Relaxed crystal structures

CaF2 (Fm-3m), relaxed in r2SCAN:
{"group": "Fm-3m", "cell": {"a": 5.44}, "sites": [["Ca", "4a", 0, 0, 0], ["F", "8c", 0.25, 0.25, 0.25]]}

CaF2 (Fm-3m), relaxed in r2SCAN0:
{"group": "Fm-3m", "cell": {"a": 5.419}, "sites": [["Ca", "4a", 0, 0, 0], ["F", "8c", 0.25, 0.25, 0.25]]}
